Relaxed point defects in InGa3N4 (Cm)

Each is one defect in a periodic cell, named by the atoms that it adds and removes. Nearby atoms may have rearranged, and its site needn't be the most stable one. Unless it was free, the lattice is the bulk crystal's, which may come from another functional.

Pt in place of one In atom (Ga27In8N36Pt, charge +1, atomic moments summing to 1.6 μB), loosely relaxed in r2SCAN:
72
Lattice="0 -9.7984 0 9.4126 0 5.0259 -8.6812 -4.8992 5.0246" pbc="T T T"
N 1.857 -9.779 1.045
N -1.472 -9.805 1.417
N -1.52 -6.537 1.456
N -1.522 -3.266 1.458
Ga -1.341 -11.441 2.527
Ga 4.644 -9.793 2.524
Ga -1.341 -8.162 2.524
Ga 4.674 -6.533 2.527
Ga -1.347 -4.901 2.522
Ga 4.667 -3.262 2.524
Ga -4.599 -11.426 2.915
Ga -4.603 -8.174 2.915
Ga 1.425 -6.535 2.919
Ga -4.593 -4.901 2.913
Ga 1.423 -3.265 2.919
Ga 1.393 -9.795 2.97
N -5.61 -13.068 3.479
N 0.409 -11.439 3.494
N -5.616 -9.8 3.481
N 6.403 -9.8 3.471
N 0.407 -8.157 3.497
N -5.617 -6.53 3.478
N 6.457 -6.542 3.481
N 0.416 -4.901 3.476
N 6.448 -3.265 3.478
N -2.844 -11.421 3.718
N 3.158 -9.796 3.739
N -2.848 -8.174 3.715
N 3.179 -6.541 3.724
N -2.844 -4.898 3.721
N 3.175 -3.255 3.726
In 3.38 -11.43 5.031
In -2.651 -9.795 5.024
In 3.38 -8.161 5.034
In -2.65 -6.534 5.007
Pt -8.549 -4.902 4.957
In 3.397 -4.899 4.998
In -2.642 -3.263 5.009
In 9.399 -3.244 5.019
Ga -5.842 -13.036 5.47
Ga 0.165 -11.436 5.494
Ga -5.863 -9.796 5.479
Ga 6.215 -9.804 5.466
Ga 0.162 -8.162 5.496
Ga -5.852 -6.546 5.468
Ga 6.207 -6.538 5.486
Ga 0.176 -4.901 5.476
Ga 6.205 -3.269 5.487
N -6.818 -11.432 6.018
N -0.776 -9.8 6.031
N -6.821 -8.157 6.016
N 5.263 -8.175 6.027
N -0.782 -6.527 6.037
N 5.26 -4.904 6.022
N -0.775 -3.273 6.039
N 5.261 -1.632 6.026
N -4.175 -13.062 6.476
N 1.845 -11.439 6.512
N -4.181 -9.796 6.488
N 1.843 -8.154 6.513
N -4.183 -6.525 6.478
N 1.868 -4.898 6.462
Ga 2.051 -6.502 7.534
Ga 2.064 -3.291 7.531
Ga 2.033 -9.797 7.564
Ga -1.279 -13.096 7.931
Ga -1.233 -9.802 7.938
Ga -1.294 -6.51 7.926
N 0.526 -13.166 8.756
N 0.525 -9.798 8.764
N 0.497 -6.43 8.753
In 0.724 -11.451 10.045

Pt in place of one In atom (Ga27In8N36Pt, charge +3), loosely relaxed in r2SCAN:
72
Lattice="0 -9.7984 0 9.4126 0 5.0259 -8.6812 -4.8992 5.0246" pbc="T T T"
In -0.001 -6.488 0.019
In -0.001 -3.296 0.02
N 1.701 -0.013 0.931
N 1.859 -6.53 1
N 1.862 -3.28 0.999
N -1.434 -9.806 1.363
N -1.533 -6.532 1.444
N -1.532 -3.274 1.445
Ga 4.631 -9.799 2.506
Ga -1.336 -8.104 2.549
Ga 4.654 -6.533 2.521
Ga -1.351 -4.903 2.532
Ga 4.655 -3.264 2.52
Ga -1.331 -1.702 2.547
Ga -4.603 -11.417 2.904
Ga -4.604 -8.185 2.905
Ga 1.425 -6.529 2.928
Ga -4.58 -4.904 2.912
Ga 1.428 -3.28 2.926
Ga 1.348 -9.801 2.967
N -5.605 -13.069 3.471
N 0.4 -11.451 3.491
N -5.616 -9.802 3.479
N 6.406 -9.799 3.461
N 0.398 -8.153 3.493
N -5.605 -6.535 3.469
N 6.446 -6.541 3.476
N 0.409 -4.904 3.484
N 6.445 -3.26 3.476
N -2.841 -11.411 3.695
N 3.124 -9.798 3.697
N -2.846 -8.18 3.701
N 3.173 -6.537 3.73
N -2.839 -4.899 3.731
N 3.174 -3.263 3.73
In -2.658 -13.056 5.008
In -2.648 -9.795 5.022
In 3.36 -8.166 5.016
In -2.658 -6.537 5.014
In 3.388 -4.9 5.009
In 3.359 -1.632 5.012
Ga -5.867 -13.015 5.439
Ga 6.14 -9.804 5.432
Ga -5.869 -6.592 5.436
Ga 0.156 -11.433 5.501
Ga -5.847 -9.805 5.476
Ga 0.156 -8.166 5.502
Ga 6.191 -6.534 5.477
Ga 0.165 -4.9 5.479
Ga 6.191 -3.274 5.478
N -0.782 -13.068 6.049
N -0.779 -9.8 6.027
N 5.253 -8.18 6.014
N 5.252 -4.905 6.023
N 5.249 -1.629 6.014
N -0.78 -6.527 6.058
N -4.215 -13.073 6.46
N 1.838 -11.443 6.519
N -4.174 -9.798 6.484
N 1.838 -8.149 6.523
N -4.217 -6.523 6.463
N 1.849 -4.897 6.489
Ga 2.097 -6.508 7.521
Ga 2.099 -3.283 7.515
Ga 2.039 -9.795 7.564
Ga -1.312 -13.074 7.915
Ga -1.248 -9.8 7.927
Ga -1.31 -6.522 7.924
N 0.515 -9.792 8.742
N 0.536 -13.166 8.821
N 0.54 -6.405 8.845
Pt 0.679 -14.672 10.01

Pt in place of one In atom (Ga27In8N36Pt, charge -1), loosely relaxed in r2SCAN:
72
Lattice="0 -9.7984 0 9.4126 0 5.0259 -8.6812 -4.8992 5.0246" pbc="T T T"
N 2.009 -9.785 1.186
N -1.517 -9.79 1.45
N -1.525 -6.533 1.454
N -1.525 -3.248 1.454
Ga -1.361 -11.377 2.492
Ga 4.596 -9.788 2.53
Ga -1.36 -8.201 2.493
Ga 4.673 -6.53 2.518
Ga -1.348 -4.89 2.494
Ga 4.671 -3.25 2.517
Ga -4.593 -11.419 2.902
Ga -4.591 -8.168 2.902
Ga 1.411 -6.538 2.898
Ga -4.601 -4.894 2.892
Ga 1.411 -3.247 2.898
Ga 1.383 -9.792 3.003
N -5.595 -13.05 3.448
N -5.592 -6.538 3.448
N 0.394 -11.438 3.503
N -5.618 -9.793 3.467
N 6.354 -9.794 3.465
N 0.396 -8.147 3.504
N 6.452 -6.537 3.468
N 0.414 -4.893 3.454
N 6.451 -3.253 3.468
N -2.856 -11.422 3.73
N -2.855 -8.155 3.731
N 3.169 -6.54 3.71
N -2.85 -4.887 3.696
N 3.168 -3.238 3.71
N 3.149 -9.79 3.794
Pt -8.131 -4.892 4.871
In -2.654 -9.788 5.016
In -2.662 -6.513 4.998
In 3.394 -4.888 4.975
In -2.658 -3.262 4.999
In 3.372 -11.434 5.055
In 3.371 -8.143 5.054
Ga -5.854 -13.045 5.446
Ga -5.858 -6.534 5.446
Ga 0.156 -11.441 5.496
Ga -5.884 -9.791 5.464
Ga 6.261 -9.791 5.482
Ga 0.156 -8.142 5.497
Ga 6.21 -6.536 5.478
Ga 0.169 -4.893 5.456
Ga 6.209 -3.251 5.479
N -6.829 -11.429 5.997
N -0.779 -9.792 6.034
N -6.83 -8.153 5.997
N 5.256 -8.158 6.016
N -0.799 -6.509 6.015
N 5.259 -4.894 5.999
N -0.796 -3.275 6.019
N 5.257 -1.628 6.018
N 1.867 -4.89 6.418
N -4.18 -13.052 6.474
N 1.83 -11.441 6.523
N -4.194 -9.789 6.482
N 1.829 -8.138 6.523
N -4.182 -6.524 6.475
Ga 2.013 -9.789 7.57
Ga 2.023 -6.459 7.565
Ga 2.023 -3.322 7.563
Ga -1.283 -13.126 7.93
Ga -1.221 -9.793 7.949
Ga -1.284 -6.463 7.927
N 0.467 -13.217 8.717
N 0.463 -6.369 8.712
N 0.525 -9.792 8.797
In 0.7 -11.531 10.011
In 0.699 -8.05 10.009

Pt in place of one In atom (Ga27In8N36Pt, charge -3), loosely relaxed in r2SCAN:
72
Lattice="0 -9.7984 0 9.4126 0 5.0259 -8.6812 -4.8992 5.0246" pbc="T T T"
In 0.016 -3.112 0.021
N 1.869 -6.511 0.998
N 1.912 -3.344 1.037
N 1.994 -9.648 1.165
N -1.514 -9.784 1.453
N -1.519 -6.527 1.477
N -1.542 -3.271 1.471
Ga -1.329 -11.38 2.464
Ga 4.587 -9.779 2.504
Ga -1.334 -8.204 2.49
Ga 4.707 -6.524 2.536
Ga -1.348 -4.893 2.516
Ga 4.618 -3.259 2.499
Ga -4.581 -11.432 2.906
Ga 1.4 -9.767 2.945
Ga -4.571 -8.187 2.887
Ga 1.424 -6.535 2.909
Ga -4.607 -4.899 2.903
Ga 1.418 -3.262 2.915
N 6.35 -9.779 3.439
N -5.526 -6.565 3.416
N -5.602 -13.054 3.464
N 0.412 -11.429 3.507
N -5.605 -9.807 3.465
N 0.404 -8.14 3.522
N 6.464 -6.526 3.489
N 0.412 -4.899 3.482
N 6.37 -3.284 3.458
N -2.832 -11.43 3.724
N -2.837 -8.183 3.719
N 3.187 -6.53 3.721
N -2.856 -4.875 3.71
N 3.161 -3.249 3.747
N 3.158 -9.785 3.786
Pt -8.201 -5.376 4.897
In -2.617 -9.8 5.016
In -2.747 -6.53 4.977
In 3.383 -4.893 5.017
In -2.635 -3.257 5.014
In 3.379 -11.42 5.057
In 3.381 -8.146 5.058
Ga -6.035 -6.484 5.432
Ga -5.86 -13.026 5.483
Ga 0.187 -11.434 5.508
Ga -5.852 -9.813 5.478
Ga 6.294 -9.797 5.453
Ga 0.169 -8.124 5.517
Ga 6.224 -6.534 5.486
Ga 0.154 -4.91 5.485
Ga 6.214 -3.261 5.466
N -0.776 -13.066 6.03
N 5.282 -8.173 5.996
N -0.864 -6.518 5.956
N 5.261 -4.895 6.01
N 5.273 -1.63 6.014
N -0.76 -9.789 6.056
N -4.154 -13.022 6.478
N 1.856 -11.424 6.527
N -4.156 -9.808 6.475
N 1.861 -8.132 6.514
N -4.244 -6.525 6.468
N 1.851 -4.879 6.451
Ga 1.984 -13.102 7.62
Ga 1.998 -9.771 7.59
Ga 1.996 -6.433 7.658
Ga -1.369 -6.509 7.879
Ga -1.194 -13.108 7.978
Ga -1.198 -9.775 7.985
N 0.324 -6.631 8.532
N 0.511 -13.149 8.79
N 0.537 -9.773 8.839
In 0.724 -11.525 10.031

Pt in place of one In atom (Ga27In8N36Pt, charge -2, atomic moments summing to 0.8 μB), relaxed in r2SCAN:
72
Lattice="0 -9.7984 0 9.4126 0 5.0259 -8.6812 -4.8992 5.0246" pbc="T T T"
N 2.032 -9.686 1.182
N -1.531 -9.781 1.459
N -1.522 -6.526 1.464
N -1.531 -3.25 1.458
Ga -1.35 -11.368 2.477
Ga 4.591 -9.776 2.511
Ga -1.349 -8.2 2.49
Ga 4.69 -6.516 2.524
Ga -1.349 -4.886 2.5
Ga 4.643 -3.247 2.5
Ga -4.588 -11.423 2.9
Ga -4.581 -8.175 2.888
Ga 1.417 -6.531 2.901
Ga -4.609 -4.892 2.896
Ga 1.409 -3.242 2.899
Ga 1.393 -9.769 2.967
N 6.355 -9.792 3.446
N -5.565 -6.553 3.423
N -5.599 -13.047 3.46
N 0.401 -11.423 3.501
N -5.614 -9.796 3.46
N 0.399 -8.137 3.512
N 6.457 -6.532 3.477
N 0.413 -4.887 3.461
N 6.406 -3.271 3.458
N -2.846 -11.423 3.725
N -2.848 -8.162 3.723
N 3.178 -6.529 3.712
N -2.855 -4.876 3.697
N 3.161 -3.239 3.718
N 3.155 -9.785 3.789
Pt -8.162 -5.116 4.893
In -2.64 -9.788 5.012
In -2.701 -6.516 4.984
In 3.387 -4.884 4.991
In -2.64 -3.255 5.003
In 3.372 -11.426 5.054
In 3.375 -8.14 5.052
Ga -5.942 -6.483 5.432
Ga -5.848 -13.024 5.47
Ga 0.174 -11.435 5.502
Ga -5.876 -9.787 5.462
Ga 6.277 -9.792 5.462
Ga 0.163 -8.132 5.505
Ga 6.217 -6.531 5.48
Ga 0.164 -4.898 5.465
Ga 6.211 -3.252 5.469
N -6.82 -11.41 6.007
N -0.773 -9.789 6.042
N -6.815 -8.172 6.012
N 5.269 -8.161 5.999
N -0.831 -6.51 5.981
N 5.258 -4.89 6.002
N -0.782 -3.27 6.024
N 5.262 -1.628 6.012
N 1.859 -4.886 6.434
N -4.152 -13.023 6.476
N 1.845 -11.44 6.527
N -4.183 -9.788 6.471
N 1.847 -8.139 6.513
N -4.215 -6.518 6.462
Ga 2.002 -9.784 7.578
Ga 2.003 -6.451 7.606
Ga 2 -3.321 7.603
Ga -1.316 -6.495 7.903
Ga -1.235 -13.12 7.957
Ga -1.21 -9.789 7.966
N 0.395 -6.522 8.623
N 0.49 -13.187 8.761
N 0.529 -9.798 8.817
In 0.714 -11.543 10.024
In 0.712 -8.036 10.024

Pt in place of one In atom (Ga27In8N36Pt, atomic moments summing to 0.8 μB), loosely relaxed in r2SCAN:
72
Lattice="0 -9.7984 0 9.4126 0 5.0259 -8.6812 -4.8992 5.0246" pbc="T T T"
N 1.949 -9.782 1.182
N -1.433 -9.798 1.39
N -1.516 -6.536 1.452
N -1.517 -3.26 1.453
Ga -1.332 -11.414 2.5
Ga 4.615 -9.795 2.532
Ga -1.331 -8.18 2.499
Ga 4.675 -6.533 2.526
Ga -1.343 -4.897 2.504
Ga 4.671 -3.261 2.525
Ga -4.6 -11.427 2.915
Ga -4.601 -8.174 2.913
Ga 1.417 -6.539 2.912
Ga -4.608 -4.9 2.903
Ga 1.416 -3.26 2.911
Ga 1.406 -9.797 3.031
N -5.621 -13.068 3.478
N 0.405 -11.442 3.507
N -5.62 -9.8 3.476
N 6.37 -9.802 3.46
N 0.405 -8.156 3.508
N -5.622 -6.532 3.477
N 6.453 -6.544 3.476
N 0.416 -4.9 3.468
N 6.448 -3.264 3.474
N -2.84 -11.413 3.709
N -2.841 -8.178 3.706
N 3.175 -6.547 3.721
N -2.853 -4.895 3.701
N 3.172 -3.247 3.722
N 3.171 -9.798 3.799
In -2.653 -9.794 5.024
In -2.661 -6.53 4.991
Pt -8.302 -4.907 4.977
In 3.392 -4.897 4.988
In -2.653 -3.261 4.993
In 3.387 -11.442 5.061
In 3.385 -8.151 5.06
Ga -5.85 -13.042 5.481
Ga 0.155 -11.444 5.498
Ga -5.882 -9.797 5.474
Ga 6.255 -9.8 5.452
Ga 0.153 -8.153 5.499
Ga -5.859 -6.545 5.48
Ga 6.213 -6.539 5.484
Ga 0.166 -4.901 5.466
Ga 6.212 -3.264 5.484
N -6.83 -11.433 6.011
N 5.276 -11.426 6.031
N -0.779 -9.8 6.035
N -6.831 -8.16 6.01
N 5.275 -8.175 6.029
N -0.801 -6.522 6.014
N 5.256 -4.902 6.013
N -0.794 -3.278 6.021
N 1.865 -4.899 6.442
N -4.172 -13.059 6.476
N 1.833 -11.446 6.523
N -4.191 -9.796 6.484
N 1.832 -8.15 6.521
N -4.178 -6.53 6.477
Ga 2.017 -9.798 7.571
Ga 2.013 -6.488 7.551
Ga 2.018 -3.308 7.55
Ga -1.286 -13.121 7.924
Ga -1.226 -9.802 7.949
Ga -1.292 -6.487 7.918
N 0.465 -13.228 8.734
N 0.454 -6.383 8.723
N 0.524 -9.801 8.787
In 0.711 -11.517 10.013
In 0.707 -8.082 10.011

Pt in place of one In atom (Ga27In8N36Pt, charge +2, atomic moments summing to 0.8 μB), loosely relaxed in r2SCAN:
72
Lattice="0 -9.7984 0 9.4126 0 5.0259 -8.6812 -4.8992 5.0246" pbc="T T T"
N 1.736 -9.8 1.029
N 1.859 -6.533 0.995
N 1.86 -3.269 0.994
N -1.4 -9.797 1.43
N -1.513 -6.535 1.447
N -1.513 -3.262 1.446
Ga 4.64 -9.797 2.525
Ga 4.668 -6.535 2.522
Ga -1.339 -4.898 2.519
Ga 4.668 -3.26 2.521
Ga -1.32 -8.115 2.558
Ga -1.317 -1.683 2.556
Ga -4.597 -11.422 2.918
Ga -4.598 -8.178 2.918
Ga 1.432 -6.531 2.924
Ga -4.582 -4.902 2.91
Ga 1.434 -3.273 2.924
Ga 1.374 -9.799 2.996
N -5.61 -13.073 3.479
N 0.416 -11.452 3.508
N -5.611 -9.801 3.482
N 6.41 -9.8 3.473
N 0.414 -8.149 3.509
N -5.611 -6.528 3.478
N 6.459 -6.545 3.476
N 0.421 -4.902 3.475
N 6.457 -3.257 3.474
N -2.836 -11.412 3.709
N 3.149 -9.797 3.732
N -2.84 -8.177 3.712
N 3.184 -6.543 3.727
N -2.836 -4.897 3.717
N 3.185 -3.253 3.728
In 3.381 -11.431 5.031
In -2.643 -9.794 5.029
In 3.382 -8.162 5.032
In -2.658 -6.529 5.01
In 3.407 -4.898 4.993
In -2.656 -3.262 5.006
Ga -5.868 -13.034 5.463
Ga 0.164 -11.439 5.504
Ga -5.856 -9.801 5.479
Ga 6.195 -9.801 5.458
Ga 0.164 -8.16 5.504
Ga -5.871 -6.564 5.46
Ga 6.211 -6.536 5.483
Ga 0.175 -4.9 5.467
Ga 6.21 -3.268 5.482
N 5.272 -11.424 6.029
N -0.77 -9.8 6.031
N 5.273 -8.178 6.029
N -0.783 -6.524 6.035
N 5.267 -4.903 6.02
N -0.782 -3.276 6.034
N -4.202 -13.076 6.467
N 1.847 -11.446 6.521
N -4.176 -9.797 6.487
N 1.848 -8.152 6.52
N -4.205 -6.517 6.47
N 1.869 -4.899 6.456
Ga 2.081 -6.499 7.515
Ga 2.085 -3.298 7.514
Ga 2.041 -9.797 7.566
Ga -1.292 -13.09 7.911
Ga -1.233 -9.801 7.933
Ga -1.292 -6.509 7.912
N 0.525 -13.194 8.761
N 0.526 -9.795 8.755
N 0.524 -6.394 8.762
Pt 0.726 -14.685 10.034
In 0.73 -11.438 10.036
In 0.731 -8.149 10.036
